Relaxed structures from a DFT study of an adlayer of CH3C on Ni/Si-terminated NiSi(111)

They can include metastable forms and reference structures, such as a clean host or a free molecule. Learned potentials proposed many of the starting structures, and made any amorphous part.

A slab (C24H36Ni42Si48), relaxed in rev-vdW-DF2 with the first 51 atoms held:
150
Lattice="12.2077 0 0 -3.6401 9.4845 0 0 0 25" pbc="T T F"
Si 10.925 0.632 6
Si 5.643 3.794 6
Si 0.36 6.955 6
Ni 10.224 2.833 6.214
Ni 4.942 5.995 6.214
Ni -0.341 9.156 6.214
Si 5.426 0.475 6.349
Si 0.144 3.637 6.349
Si 7.069 6.798 6.349
Si 1.746 1.488 6.425
Si 8.671 4.65 6.425
Si 3.389 7.811 6.425
Ni 3.874 2.291 6.56
Ni -1.409 5.453 6.56
Ni 5.516 8.614 6.56
Si 8.455 1.331 6.774
Si 3.172 4.492 6.774
Si -2.11 7.654 6.774
Ni 6.365 2.25 7.511
Ni 1.083 5.412 7.511
Ni 8.008 8.573 7.511
Ni -0.119 1.743 7.78
Ni 6.806 4.905 7.78
Ni 1.523 8.066 7.78
Si 9.998 2.662 8.517
Si 4.716 5.824 8.517
Si -0.567 8.985 8.517
Ni 2.372 1.702 8.731
Ni 9.297 4.863 8.731
Ni 4.015 8.025 8.731
Si 6.102 0.357 8.942
Si 4.499 2.505 8.866
Si 0.82 3.518 8.942
Si -0.783 5.667 8.866
Si 7.745 6.68 8.942
Si 6.142 8.828 8.866
Ni 8.229 1.16 9.077
Ni 2.947 4.321 9.077
Ni -2.336 7.483 9.077
Si 0.603 0.2 9.291
Si 7.528 3.361 9.291
Si 2.246 6.522 9.291
Ni 10.721 1.119 10.028
Ni 5.438 4.28 10.028
Ni 0.156 7.441 10.028
Ni 4.236 0.612 10.296
Ni -1.046 3.773 10.296
Ni 5.879 6.934 10.296
Si 2.147 1.531 11.033
Si 9.072 4.692 11.033
Si 3.789 7.854 11.033
Ni 6.673 0.556 11.284
Ni 1.408 3.718 11.255
Si 3.535 4.522 11.321
Si 8.833 1.36 11.359
Si -1.746 7.654 11.377
Si 6.843 8.735 11.409
Si 5.233 2.379 11.456
Si 0.011 5.531 11.471
Ni 8.284 6.894 11.576
Ni 0.41 0.023 11.715
Ni 7.312 3.151 11.65
Ni 2.068 6.371 11.719
Si 1.318 8.542 11.786
Si -0.299 2.227 11.906
Si 6.607 5.357 11.862
Ni 4.519 6.183 12.45
Ni -0.79 9.393 12.424
Ni 9.736 3.087 12.495
Ni 3.322 2.652 12.553
Ni -1.861 5.734 12.597
Ni 4.897 8.985 12.598
Ni 7.205 8.636 13.635
Si 9.791 1.178 13.934
Ni 5.587 2.676 13.893
Si 4.003 4.438 13.942
Si -0.937 7.367 13.937
Si 1.632 3.076 14.022
Si 7.818 3.126 13.995
Ni 0.958 8.623 13.961
Si 8.383 6.633 14.129
Si 0.822 0.174 14.199
Si 3.664 1.18 14.194
Ni -0.595 2.727 14.153
Ni 0.244 5.096 14.203
Ni 6.385 5.108 14.172
Si 2.279 6.641 14.208
Si 5.136 7.404 14.197
Si 6.98 0.107 14.335
Si 10.062 4.442 14.346
C 2.312 4.771 14.84
C 11.373 0.79 14.908
C -2.49 7.835 14.913
C 5.323 0.813 14.992
C 8.23 1.479 14.961
C 8.328 4.765 15.033
C 0.553 6.959 15.046
C 6.726 7.049 15.023
C 2.066 1.467 15.126
C 3.614 7.785 15.215
C 5.218 3.971 15.263
C -0.857 4.023 15.545
C 11.161 0.641 16.409
C 2.36 4.597 16.355
C -2.199 7.729 16.41
C 5.227 0.731 16.524
C 8.226 1.627 16.487
C 6.717 7.177 16.54
C 1.87 1.51 16.648
H 2.712 3.603 16.616
C 8.306 4.768 16.563
C 0.615 7.012 16.566
H 10.141 0.343 16.655
C 5.208 3.878 16.748
H -1.942 6.702 16.688
C 3.73 7.677 16.748
H -1.337 8.342 16.684
H 7.356 2.191 16.831
H 1.373 4.706 16.796
H 4.207 0.489 16.854
H 11.344 1.583 16.934
H 9.123 2.135 16.855
H 1.034 2.157 16.924
H 3.025 5.307 16.851
H 0.498 8.036 16.938
H 6.239 8.102 16.858
H 2.242 9.448 16.937
H 8.181 9.387 16.865
H 8.19 0.662 17.005
H 5.502 1.658 17.028
H 8.707 3.842 16.967
C -0.858 3.982 17.042
H 7.312 4.894 16.981
H 8.923 5.57 16.973
H 6.136 6.369 17
H 1.563 6.653 16.95
H 7.7 7.152 17.003
H 1.663 0.53 17.083
H 4.402 3.244 17.142
H -0.15 6.406 17.055
H 4.129 6.703 17.055
H -3.02 8.038 17.065
H 4.435 8.413 17.146
H 2.76 1.887 17.17
H 6.142 3.49 17.172
H 5.053 4.869 17.209
H 2.801 7.825 17.299
H 10.583 3.279 17.405
H 0.085 3.657 17.503
H -1.115 4.949 17.507

A slab (C24H36Ni42Si48), relaxed in rev-vdW-DF2 with the first 51 atoms held:
150
Lattice="12.2077 0 0 -3.6401 9.4845 0 0 0 25" pbc="T T F"
Si 10.925 0.632 6
Si 5.643 3.794 6
Si 0.36 6.955 6
Ni 10.224 2.833 6.214
Ni 4.942 5.995 6.214
Ni -0.341 9.156 6.214
Si 5.426 0.475 6.349
Si 0.144 3.637 6.349
Si 7.069 6.798 6.349
Si 1.746 1.488 6.425
Si 8.671 4.65 6.425
Si 3.389 7.811 6.425
Ni 3.874 2.291 6.56
Ni -1.409 5.453 6.56
Ni 5.516 8.614 6.56
Si 8.455 1.331 6.774
Si 3.172 4.492 6.774
Si -2.11 7.654 6.774
Ni 6.365 2.25 7.511
Ni 1.083 5.412 7.511
Ni 8.008 8.573 7.511
Ni -0.119 1.743 7.78
Ni 6.806 4.905 7.78
Ni 1.523 8.066 7.78
Si 9.998 2.662 8.517
Si 4.716 5.824 8.517
Si -0.567 8.985 8.517
Ni 2.372 1.702 8.731
Ni 9.297 4.863 8.731
Ni 4.015 8.025 8.731
Si 6.102 0.357 8.942
Si 4.499 2.505 8.866
Si 0.82 3.518 8.942
Si -0.783 5.667 8.866
Si 7.745 6.68 8.942
Si 6.142 8.828 8.866
Ni 8.229 1.16 9.077
Ni 2.947 4.321 9.077
Ni -2.336 7.483 9.077
Si 0.603 0.2 9.291
Si 7.528 3.361 9.291
Si 2.246 6.522 9.291
Ni 10.721 1.119 10.028
Ni 5.438 4.28 10.028
Ni 0.156 7.441 10.028
Ni 4.236 0.612 10.296
Ni -1.046 3.773 10.296
Ni 5.879 6.934 10.296
Si 2.147 1.531 11.033
Si 9.072 4.692 11.033
Si 3.789 7.854 11.033
Ni 6.66 0.559 11.323
Ni 1.42 3.711 11.281
Ni 8.372 6.876 11.255
Si 8.825 1.32 11.356
Si 5.232 2.389 11.423
Si 0.003 5.536 11.405
Si 3.584 4.472 11.45
Ni 2.12 6.266 11.542
Si -1.691 7.672 11.466
Si 6.923 8.682 11.502
Ni 7.363 3.147 11.631
Ni -3.184 9.473 11.591
Si 6.637 5.371 11.725
Si 1.342 8.466 11.68
Si -0.281 2.198 11.802
Ni 9.795 3.067 12.5
Ni 4.513 6.254 12.536
Ni -1.881 5.721 12.612
Ni 4.963 8.897 12.632
Ni -0.771 9.427 12.62
Ni 3.353 2.592 12.693
Ni 0.62 5.25 13.595
Si 9.64 1.099 13.738
Ni 5.879 2.004 13.669
Ni 6.51 5.394 13.912
Si -0.425 7.278 13.912
Ni 1.387 8.75 13.851
Ni 7.45 8.892 13.931
Si 4.661 4.118 13.955
Ni -0.553 1.865 14.072
Si -1.355 4.144 14.217
Si 5.633 7.452 14.239
Si 3.919 1.142 14.383
Si 8.171 3.28 14.37
Si 3.073 6.397 14.4
Si 9.101 6.341 14.472
Si 7.342 0.004 14.582
Si 2.098 3.172 14.569
Si -2.088 9.476 14.598
C 1.292 6.926 14.736
C 6.346 3.623 14.828
C 7.368 6.994 14.919
C 0.278 3.55 14.954
C 8.47 1.495 15.133
C -0.16 0.423 15.219
C 5.615 0.581 15.16
C 3.287 4.599 15.205
C -1.794 7.643 15.189
C 9.39 4.553 15.362
C 4.21 7.774 15.441
C 2.551 1.491 15.562
C 6.243 3.503 16.34
C 1.216 6.988 16.262
C 7.206 6.784 16.444
C 9.057 1.416 16.533
C 0.247 3.783 16.48
H 10.014 1.942 16.587
H 0.555 7.79 16.59
C 11.907 0.344 16.715
C 5.6 0.657 16.683
H 6.962 2.79 16.749
H 5.256 3.163 16.651
H -0.335 4.672 16.749
C 3.528 4.718 16.716
H 0.851 6.059 16.707
H 6.201 6.43 16.698
H 2.19 7.194 16.711
C -1.684 7.431 16.711
H 9.255 0.38 16.806
H 6.416 4.468 16.831
H 7.894 6.025 16.817
H 1.244 3.906 16.921
C 9.372 4.402 16.903
H 4.485 5.198 16.94
H -0.225 2.949 17.017
H -1.173 6.494 16.956
H 7.381 7.681 17.046
C 4.309 7.837 16.984
H 7.323 9.365 17.011
H 6.584 0.871 17.116
C 2.548 1.445 17.091
H 4.916 1.414 17.066
H 1.62 9.187 17.106
H -0.326 1.337 17.183
H 3.551 3.751 17.226
H 2.745 5.302 17.215
H -2.674 7.388 17.179
H -1.13 8.221 17.233
H -3.134 9.276 17.206
H 8.409 1.829 17.322
H 10.057 3.632 17.262
H 8.385 4.13 17.29
H 5.278 8.223 17.32
H 9.661 5.321 17.422
H 3.553 8.494 17.425
H 2.815 0.456 17.485
H 1.578 1.714 17.52
H 3.271 2.135 17.542
H 4.197 6.869 17.48

A slab (C24H36Ni42Si48), relaxed in rev-vdW-DF2 with the first 51 atoms held:
150
Lattice="12.2077 0 0 -3.6401 9.4845 0 0 0 25" pbc="T T F"
Si 10.925 0.632 6
Si 5.643 3.794 6
Si 0.36 6.955 6
Ni 10.224 2.833 6.214
Ni 4.942 5.995 6.214
Ni -0.341 9.156 6.214
Si 5.426 0.475 6.349
Si 0.144 3.637 6.349
Si 7.069 6.798 6.349
Si 1.746 1.488 6.425
Si 8.671 4.65 6.425
Si 3.389 7.811 6.425
Ni 3.874 2.291 6.56
Ni -1.409 5.453 6.56
Ni 5.516 8.614 6.56
Si 8.455 1.331 6.774
Si 3.172 4.492 6.774
Si -2.11 7.654 6.774
Ni 6.365 2.25 7.511
Ni 1.083 5.412 7.511
Ni 8.008 8.573 7.511
Ni -0.119 1.743 7.78
Ni 6.806 4.905 7.78
Ni 1.523 8.066 7.78
Si 9.998 2.662 8.517
Si 4.716 5.824 8.517
Si -0.567 8.985 8.517
Ni 2.372 1.702 8.731
Ni 9.297 4.863 8.731
Ni 4.015 8.025 8.731
Si 6.102 0.357 8.942
Si 4.499 2.505 8.866
Si 0.82 3.518 8.942
Si -0.783 5.667 8.866
Si 7.745 6.68 8.942
Si 6.142 8.828 8.866
Ni 8.229 1.16 9.077
Ni 2.947 4.321 9.077
Ni -2.336 7.483 9.077
Si 0.603 0.2 9.291
Si 7.528 3.361 9.291
Si 2.246 6.522 9.291
Ni 10.721 1.119 10.028
Ni 5.438 4.28 10.028
Ni 0.156 7.441 10.028
Ni 4.236 0.612 10.296
Ni -1.046 3.773 10.296
Ni 5.879 6.934 10.296
Si 2.147 1.531 11.033
Si 9.072 4.692 11.033
Si 3.789 7.854 11.033
Ni 6.677 0.551 11.34
Ni 1.402 3.712 11.331
Ni 8.324 6.875 11.349
Si 8.863 1.334 11.441
Si 5.23 2.385 11.416
Si 3.585 4.501 11.445
Si -0.04 5.545 11.432
Si -1.695 7.66 11.445
Si 6.876 8.707 11.424
Ni 7.376 3.103 11.566
Ni 2.097 6.264 11.558
Ni -3.188 9.426 11.566
Si -0.294 2.158 11.703
Si 6.628 5.315 11.678
Si 1.349 8.471 11.688
Ni 9.805 3.101 12.561
Ni 4.517 6.279 12.571
Ni -0.76 9.429 12.579
Ni 3.349 2.622 12.688
Ni -1.926 5.771 12.674
Ni 4.989 8.943 12.687
Ni 5.853 2.071 13.649
Ni 0.578 5.315 13.674
Ni 7.51 8.387 13.655
Si 10.034 1.017 13.913
Ni -0.328 2.369 13.905
Si 4.749 4.198 13.903
Ni 6.622 5.545 13.861
Si -0.493 7.383 13.923
Ni 1.388 8.788 13.871
Si -1.375 4.303 14.343
Si 1.399 0.079 14.419
Si 3.883 1.153 14.365
Si 8.328 3.252 14.407
Si 3.04 6.444 14.412
Si 5.55 7.46 14.351
Si 7.385 0.094 14.615
Si 2.099 3.244 14.589
Si 9.024 6.377 14.576
C 11.774 0.519 14.735
C 6.493 3.703 14.713
C 1.238 6.961 14.761
C 0.345 3.816 15.11
C 7.269 6.926 15.127
C 5.636 0.685 15.154
C 8.663 1.466 15.197
C 3.364 4.639 15.179
C -1.908 7.763 15.175
C 2.439 1.49 15.495
C 9.387 4.627 15.483
C 4.133 7.835 15.501
C 11.656 0.392 16.247
C 6.327 3.635 16.226
C 1.15 7.035 16.286
H 5.335 3.285 16.502
H 7.055 9.451 16.534
C 0.303 3.907 16.64
H 0.563 7.899 16.604
C 5.528 0.806 16.676
H -0.477 1.368 16.741
C 8.966 1.489 16.705
H 7.028 2.944 16.69
H 6.473 4.612 16.696
C 3.602 4.745 16.693
H 0.688 6.151 16.729
C 7.136 6.851 16.653
C -1.748 7.62 16.7
H -3.419 9.24 16.686
H 2.13 7.147 16.751
H 9.896 2.016 16.924
H 4.523 5.293 16.921
C 2.397 1.431 17.029
H 4.82 1.577 16.996
C 9.384 4.505 17.02
H -0.354 4.709 17
H 6.15 6.474 16.951
H -1.248 6.683 16.964
C 4.175 7.902 17.044
H 9.066 0.489 17.131
H -0.096 2.98 17.08
H 1.285 4.061 17.101
H 7.874 6.181 17.098
H 1.526 9.348 17.111
H 6.483 1.034 17.164
H 3.706 3.774 17.191
H 2.78 5.267 17.199
H -2.719 7.613 17.213
H 7.256 7.816 17.16
H -1.162 8.422 17.16
H 8.191 1.984 17.303
H 2.969 0.592 17.443
H 1.38 1.35 17.425
H 10.062 3.73 17.386
H 8.397 4.265 17.427
H 5.142 8.262 17.411
H 3.419 8.583 17.448
H 2.823 2.332 17.487
H 9.703 5.431 17.51
H 4.018 6.941 17.541

A slab (C24H36Ni42Si48), relaxed in rev-vdW-DF2 with the first 51 atoms held:
150
Lattice="12.2077 0 0 -3.6401 9.4845 0 0 0 25" pbc="T T F"
Si 10.925 0.632 6
Si 5.643 3.794 6
Si 0.36 6.955 6
Ni 10.224 2.833 6.214
Ni 4.942 5.995 6.214
Ni -0.341 9.156 6.214
Si 5.426 0.475 6.349
Si 0.144 3.637 6.349
Si 7.069 6.798 6.349
Si 1.746 1.488 6.425
Si 8.671 4.65 6.425
Si 3.389 7.811 6.425
Ni 3.874 2.291 6.56
Ni -1.409 5.453 6.56
Ni 5.516 8.614 6.56
Si 8.455 1.331 6.774
Si 3.172 4.492 6.774
Si -2.11 7.654 6.774
Ni 6.365 2.25 7.511
Ni 1.083 5.412 7.511
Ni 8.008 8.573 7.511
Ni -0.119 1.743 7.78
Ni 6.806 4.905 7.78
Ni 1.523 8.066 7.78
Si 9.998 2.662 8.517
Si 4.716 5.824 8.517
Si -0.567 8.985 8.517
Ni 2.372 1.702 8.731
Ni 9.297 4.863 8.731
Ni 4.015 8.025 8.731
Si 6.102 0.357 8.942
Si 4.499 2.505 8.866
Si 0.82 3.518 8.942
Si -0.783 5.667 8.866
Si 7.745 6.68 8.942
Si 6.142 8.828 8.866
Ni 8.229 1.16 9.077
Ni 2.947 4.321 9.077
Ni -2.336 7.483 9.077
Si 0.603 0.2 9.291
Si 7.528 3.361 9.291
Si 2.246 6.522 9.291
Ni 10.721 1.119 10.028
Ni 5.438 4.28 10.028
Ni 0.156 7.441 10.028
Ni 4.236 0.612 10.296
Ni -1.046 3.773 10.296
Ni 5.879 6.934 10.296
Si 2.147 1.531 11.033
Si 9.072 4.692 11.033
Si 3.789 7.854 11.033
Ni 6.661 0.559 11.322
Ni 1.421 3.711 11.281
Ni 8.373 6.876 11.255
Si 8.826 1.319 11.357
Si 5.232 2.389 11.423
Si 0.004 5.535 11.405
Si 3.585 4.472 11.45
Ni 2.121 6.266 11.542
Si -1.69 7.671 11.467
Si 6.924 8.682 11.502
Ni 7.364 3.146 11.629
Ni -3.184 9.472 11.59
Si 6.638 5.37 11.725
Si 1.342 8.466 11.679
Si -0.281 2.198 11.801
Ni 9.794 3.067 12.502
Ni 4.514 6.254 12.535
Ni -1.88 5.72 12.612
Ni 4.964 8.897 12.632
Ni -0.77 9.427 12.619
Ni 3.353 2.591 12.692
Ni 0.622 5.25 13.594
Si 9.64 1.098 13.741
Ni 5.88 2.003 13.668
Ni 6.51 5.393 13.911
Si -0.424 7.277 13.911
Ni 1.386 8.749 13.852
Ni 7.452 8.889 13.927
Si 4.663 4.117 13.954
Ni -0.552 1.864 14.069
Si -1.353 4.144 14.217
Si 5.635 7.452 14.238
Si 3.921 1.141 14.382
Si 8.175 3.279 14.372
Si 3.074 6.397 14.399
Si 9.103 6.341 14.472
Si 7.343 0.004 14.582
Si 2.099 3.172 14.567
Si -2.086 9.476 14.596
C 1.293 6.926 14.736
C 6.35 3.623 14.827
C 7.37 6.992 14.919
C 0.28 3.548 14.953
C 8.471 1.494 15.136
C -0.159 0.421 15.215
C 5.616 0.58 15.16
C 3.289 4.599 15.204
C -1.793 7.643 15.187
C 9.394 4.553 15.363
C 4.211 7.774 15.439
C 2.552 1.49 15.56
C 6.242 3.501 16.339
C 1.217 6.986 16.262
C 7.205 6.777 16.442
C 9.054 1.415 16.538
C 0.251 3.779 16.479
H 10.009 1.945 16.596
H 5.253 3.16 16.645
H 0.554 7.786 16.592
C 11.906 0.34 16.71
C 5.598 0.655 16.683
H 6.959 2.787 16.749
C 3.53 4.717 16.715
H 0.852 6.056 16.705
H 6.196 6.436 16.697
H 2.19 7.192 16.712
C -1.684 7.429 16.709
H 9.254 0.379 16.812
H 6.413 4.465 16.832
H -0.332 4.667 16.75
H 7.882 6.006 16.81
H 1.248 3.904 16.919
C 9.374 4.402 16.905
H 4.486 5.199 16.941
H -0.218 2.943 17.016
H -1.173 6.492 16.954
H 7.396 7.668 17.05
C 4.308 7.838 16.983
H 7.324 9.355 17.005
H 6.581 0.872 17.117
C 2.547 1.444 17.09
H 4.912 1.409 17.066
H 1.622 9.184 17.105
H -0.333 1.333 17.18
H 3.553 3.75 17.224
H 2.745 5.3 17.214
H -2.675 7.386 17.176
H -1.131 8.219 17.233
H -3.132 9.276 17.202
H 8.402 1.827 17.325
H 10.067 3.639 17.264
H 8.389 4.118 17.288
H 5.279 8.22 17.318
H 9.651 5.323 17.424
H 3.555 8.498 17.422
H 2.818 0.455 17.483
H 1.576 1.708 17.517
H 3.268 2.136 17.541
H 4.191 6.871 17.479

A slab (C26H39Ni42Si48), relaxed in rev-vdW-DF2 with the first 51 atoms held:
155
Lattice="12.2077 0 0 -3.6401 9.4845 0 0 0 25" pbc="T T F"
Si 10.925 0.632 6
Si 5.643 3.794 6
Si 0.36 6.955 6
Ni 10.224 2.833 6.214
Ni 4.942 5.995 6.214
Ni -0.341 9.156 6.214
Si 5.426 0.475 6.349
Si 0.144 3.637 6.349
Si 7.069 6.798 6.349
Si 1.746 1.488 6.425
Si 8.671 4.65 6.425
Si 3.389 7.811 6.425
Ni 3.874 2.291 6.56
Ni -1.409 5.453 6.56
Ni 5.516 8.614 6.56
Si 8.455 1.331 6.774
Si 3.172 4.492 6.774
Si -2.11 7.654 6.774
Ni 6.365 2.25 7.511
Ni 1.083 5.412 7.511
Ni 8.008 8.573 7.511
Ni -0.119 1.743 7.78
Ni 6.806 4.905 7.78
Ni 1.523 8.066 7.78
Si 9.998 2.662 8.517
Si 4.716 5.824 8.517
Si -0.567 8.985 8.517
Ni 2.372 1.702 8.731
Ni 9.297 4.863 8.731
Ni 4.015 8.025 8.731
Si 6.102 0.357 8.942
Si 4.499 2.505 8.866
Si 0.82 3.518 8.942
Si -0.783 5.667 8.866
Si 7.745 6.68 8.942
Si 6.142 8.828 8.866
Ni 8.229 1.16 9.077
Ni 2.947 4.321 9.077
Ni -2.336 7.483 9.077
Si 0.603 0.2 9.291
Si 7.528 3.361 9.291
Si 2.246 6.522 9.291
Ni 10.721 1.119 10.028
Ni 5.438 4.28 10.028
Ni 0.156 7.441 10.028
Ni 4.236 0.612 10.296
Ni -1.046 3.773 10.296
Ni 5.879 6.934 10.296
Si 2.147 1.531 11.033
Si 9.072 4.692 11.033
Si 3.789 7.854 11.033
Ni 6.723 0.583 11.267
Si 8.838 1.32 11.348
Ni 1.44 3.769 11.324
Si 6.908 8.745 11.295
Si -0.059 5.576 11.427
Ni 8.302 6.893 11.371
Si -1.721 7.655 11.409
Si 5.227 2.392 11.545
Si 3.624 4.503 11.498
Ni 0.43 0.013 11.58
Ni 2.062 6.363 11.638
Ni 7.33 3.181 11.712
Si 6.601 5.322 11.707
Si 1.28 8.556 11.832
Si -0.221 2.23 11.934
Ni 9.807 3.024 12.461
Ni 5.074 8.816 12.608
Ni -0.924 9.388 12.637
Ni 3.359 2.475 12.693
Ni -1.967 5.732 12.657
Ni 4.39 6.292 12.7
Si 6.506 7.112 13.345
Ni 7.435 9.166 13.534
Si 6.859 0.386 13.604
Si 1.3 3.554 13.688
Ni 0.512 5.642 13.658
Si 9.444 1.27 13.921
Ni 6.284 4.802 13.887
Si -0.849 7.461 13.972
Ni 1.082 9.315 14.023
C 3.838 8.178 14.102
Si 7.995 3.442 14.169
Si 10.575 4.121 14.228
Si 2.44 6.894 14.182
Ni -0.248 1.937 14.288
Ni 5.638 2.248 14.26
Si -2.735 9.124 14.32
Si 8.944 6.078 14.528
Si 3.006 1.342 14.624
C 2.885 3.334 14.593
Si 4.096 4.737 14.558
C 7.752 1.673 14.777
C 7.133 6.346 14.872
C 0.791 7.494 14.853
C 0.001 3.982 14.959
C 10.671 0.776 15.171
C -2.288 7.501 15.235
C 1.344 1.014 15.437
C 5.559 3.864 15.386
C 9.184 4.379 15.398
C 4.581 8.109 15.404
H 5.461 8.752 15.416
C 4.64 1.04 15.486
C 3.178 5.949 15.619
H 4.914 7.086 15.565
C 2.735 3.222 16.146
C 7.754 1.51 16.288
C 7.043 6.714 16.331
H 3.948 8.355 16.264
H 1.725 2.982 16.415
C 0.027 4.304 16.437
C 0.798 7.521 16.362
H 7.444 7.723 16.447
H 7.677 0.48 16.626
C 10.597 0.537 16.648
H 3.395 2.488 16.607
H 2.975 4.162 16.623
H 8.656 1.928 16.727
H 6.909 2.026 16.721
H -0.751 5.038 16.67
H 1.764 7.864 16.73
H 0.072 8.235 16.728
H 0.975 4.723 16.772
H 0.583 6.562 16.837
H 6.038 6.746 16.769
C -2.101 7.478 16.755
C 5.706 4.002 16.87
C 9.175 4.197 16.919
H 9.65 0.092 16.982
C 4.881 0.862 16.963
C 1.24 0.995 16.964
H 7.643 6.046 16.96
H 7.733 9.35 17.014
H -0.198 3.425 17.064
C 3.213 6.11 17.118
H -1.534 6.592 17.061
H -1.551 8.329 17.15
H 5.727 0.204 17.198
H 10.721 1.478 17.212
H 9.811 3.361 17.24
H 5.838 5.043 17.17
H 6.542 3.461 17.326
H 8.177 4.015 17.322
H 9.152 7.443 17.292
H 0.769 0.112 17.385
H 2.227 1.074 17.441
H 0.661 1.844 17.358
H 4.806 3.658 17.399
H 9.555 5.085 17.439
H 4.007 0.435 17.477
H 5.086 1.81 17.476
H 3.306 7.156 17.455
H 4.044 5.566 17.583
H 2.297 5.75 17.618

A slab (C26H39Ni42Si48), relaxed in rev-vdW-DF2 with the first 51 atoms held:
155
Lattice="12.2077 0 0 -3.6401 9.4845 0 0 0 25" pbc="T T F"
Si 10.925 0.632 6
Si 5.643 3.794 6
Si 0.36 6.955 6
Ni 10.224 2.833 6.214
Ni 4.942 5.995 6.214
Ni -0.341 9.156 6.214
Si 5.426 0.475 6.349
Si 0.144 3.637 6.349
Si 7.069 6.798 6.349
Si 1.746 1.488 6.425
Si 8.671 4.65 6.425
Si 3.389 7.811 6.425
Ni 3.874 2.291 6.56
Ni -1.409 5.453 6.56
Ni 5.516 8.614 6.56
Si 8.455 1.331 6.774
Si 3.172 4.492 6.774
Si -2.11 7.654 6.774
Ni 6.365 2.25 7.511
Ni 1.083 5.412 7.511
Ni 8.008 8.573 7.511
Ni -0.119 1.743 7.78
Ni 6.806 4.905 7.78
Ni 1.523 8.066 7.78
Si 9.998 2.662 8.517
Si 4.716 5.824 8.517
Si -0.567 8.985 8.517
Ni 2.372 1.702 8.731
Ni 9.297 4.863 8.731
Ni 4.015 8.025 8.731
Si 6.102 0.357 8.942
Si 4.499 2.505 8.866
Si 0.82 3.518 8.942
Si -0.783 5.667 8.866
Si 7.745 6.68 8.942
Si 6.142 8.828 8.866
Ni 8.229 1.16 9.077
Ni 2.947 4.321 9.077
Ni -2.336 7.483 9.077
Si 0.603 0.2 9.291
Si 7.528 3.361 9.291
Si 2.246 6.522 9.291
Ni 10.721 1.119 10.028
Ni 5.438 4.28 10.028
Ni 0.156 7.441 10.028
Ni 4.236 0.612 10.296
Ni -1.046 3.773 10.296
Ni 5.879 6.934 10.296
Si 2.147 1.531 11.033
Si 9.072 4.692 11.033
Si 3.789 7.854 11.033
Ni 6.723 0.583 11.267
Si 8.839 1.319 11.349
Ni 1.441 3.769 11.324
Si 6.909 8.745 11.295
Si -0.058 5.575 11.426
Ni 8.303 6.892 11.373
Si -1.721 7.654 11.409
Si 5.227 2.392 11.544
Si 3.625 4.502 11.498
Ni 0.431 0.013 11.581
Ni 2.064 6.362 11.638
Ni 7.331 3.18 11.71
Si 6.6 5.321 11.707
Si 1.282 8.556 11.833
Si -0.221 2.23 11.934
Ni 9.808 3.025 12.462
Ni 5.074 8.815 12.609
Ni -0.92 9.387 12.635
Ni 3.36 2.474 12.693
Ni -1.965 5.731 12.656
Ni 4.393 6.29 12.698
Si 6.509 7.112 13.344
Ni 7.435 9.169 13.535
Si 6.862 0.387 13.603
Si 1.304 3.552 13.687
Ni 0.514 5.641 13.657
Si 9.444 1.272 13.921
Ni 6.287 4.801 13.886
Si -0.845 7.46 13.971
Ni 1.085 9.311 14.026
C 3.837 8.18 14.103
Si 7.999 3.444 14.171
Si 10.578 4.122 14.228
Si 2.442 6.892 14.183
Ni -0.245 1.937 14.289
Ni 5.641 2.246 14.263
Si -2.733 9.124 14.317
Si 8.946 6.078 14.527
Si 3.011 1.339 14.626
C 2.889 3.333 14.593
Si 4.099 4.736 14.559
C 7.753 1.675 14.777
C 7.136 6.346 14.871
C 0.793 7.491 14.856
C 0.005 3.978 14.957
C 10.671 0.778 15.171
C -2.286 7.502 15.231
C 1.347 1.014 15.436
C 5.563 3.864 15.387
C 9.188 4.38 15.399
C 4.583 8.109 15.403
H 5.462 8.753 15.414
C 4.643 1.037 15.489
C 3.182 5.948 15.619
H 4.917 7.085 15.56
C 2.74 3.22 16.147
C 7.753 1.509 16.288
C 7.045 6.714 16.33
H 3.952 8.351 16.266
H 1.73 2.982 16.417
C 0.033 4.303 16.435
C 0.803 7.517 16.365
H 7.447 7.723 16.447
H 7.68 0.478 16.625
C 10.596 0.538 16.648
H 3.399 2.484 16.606
H 2.983 4.159 16.624
H 8.653 1.931 16.728
H 6.905 2.022 16.72
H -0.744 5.039 16.668
H 1.769 7.862 16.731
H 0.076 8.231 16.732
H 0.982 4.721 16.766
H 0.591 6.558 16.84
H 6.04 6.746 16.768
C -2.097 7.477 16.751
C 5.712 4.001 16.87
C 9.182 4.198 16.919
H 9.649 0.094 16.982
C 4.883 0.858 16.966
C 1.241 0.994 16.963
H 7.645 6.045 16.958
H 7.733 9.35 17.013
H -0.193 3.426 17.064
C 3.22 6.109 17.117
H -1.528 6.591 17.054
H -1.549 8.329 17.145
H 5.73 0.202 17.203
H 10.722 1.479 17.212
H 9.817 3.36 17.238
H 5.843 5.042 17.172
H 6.551 3.461 17.324
H 8.185 4.016 17.324
H 9.156 7.439 17.289
H 0.768 0.111 17.383
H 2.227 1.069 17.442
H 0.664 1.843 17.358
H 4.814 3.654 17.401
H 9.564 5.084 17.441
H 4.01 0.43 17.48
H 5.086 1.807 17.48
H 3.309 7.155 17.456
H 4.053 5.567 17.581
H 2.307 5.744 17.62
